Relaxed crystal structures

Na3SbS4 (I-43m), relaxed in PBEsol:
{"group": "I-43m", "cell": {"a": 7.11}, "sites": [["Na", "6b", 0, 0.5, 0.5], ["Sb", "2a", 0, 0, 0], ["S", "8c", 0.1911, 0.1911, 0.1911]]}

NaLaS2 (R-3m), relaxed in r2SCAN:
{"group": "R-3m", "cell": {"a": 4.225, "c": 19.845}, "sites": [["Na", "3a", 0, 0, 0], ["La", "3b", 0, 0, 0.5], ["S", "6c", 0, 0, 0.2456]]}

Na2Al2SeS3 (Fmm2), relaxed in r2SCAN:
{"group": "Fmm2", "cell": {"a": 6.12, "b": 10.343, "c": 10.518}, "sites": [["Na", "8b", 0.25, 0.25, 0.25], ["Al", "8d", 0.2543, 0, -0.0055], ["Se", "4a", 0, 0, 0.1688], ["S", "4a", 0, 0, 0.8363], ["S", "8c", 0, 0.1644, 0.4961]]}

Na2MgSiS4 (I-42m), relaxed in r2SCAN:
{"group": "I-42m", "cell": {"a": 7.193, "c": 6.246}, "sites": [["Na", "4c", 0, 0.5, 0], ["Si", "2a", 0, 0, 0], ["Mg", "2b", 0, 0, 0.5], ["S", "8i", 0.1664, 0.1664, 0.2101]]}

Na2MgGeS4 (I-42m), relaxed in r2SCAN:
{"group": "I-42m", "cell": {"a": 7.236, "c": 6.314}, "sites": [["Na", "4c", 0, 0.5, 0], ["Ge", "2a", 0, 0, 0], ["Mg", "2b", 0, 0, 0.5], ["S", "8i", 0.1705, 0.1705, 0.2196]]}

Na2MgGeS4 (I-4), relaxed in r2SCAN:
{"group": "I-4", "cell": {"a": 6.442, "c": 9.172}, "sites": [["Na", "2a", 0, 0, 0], ["Na", "2c", 0, 0.5, 0.25], ["Ge", "2b", 0, 0, 0.5], ["Mg", "2d", 0, 0.5, 0.75], ["S", "8g", 0.3105, 0.2763, 0.1273]]}

Na2CuSbS4 (I-42m), relaxed in r2SCAN:
{"group": "I-42m", "cell": {"a": 7.326, "c": 6.279}, "sites": [["Na", "4c", 0, 0.5, 0], ["Sb", "2a", 0, 0, 0], ["Cu", "2b", 0, 0, 0.5], ["S", "8i", 0.1727, 0.1727, 0.2458]]}

NaGaS2 (I4/mcm), relaxed in r2SCAN:
{"group": "I4/mcm", "cell": {"a": 7.509, "c": 6.207}, "sites": [["Na", "4c", 0, 0, 0], ["Ga", "4b", 0, 0.5, 0.25], ["S", "8h", 0.1604, 0.6604, 0]]}
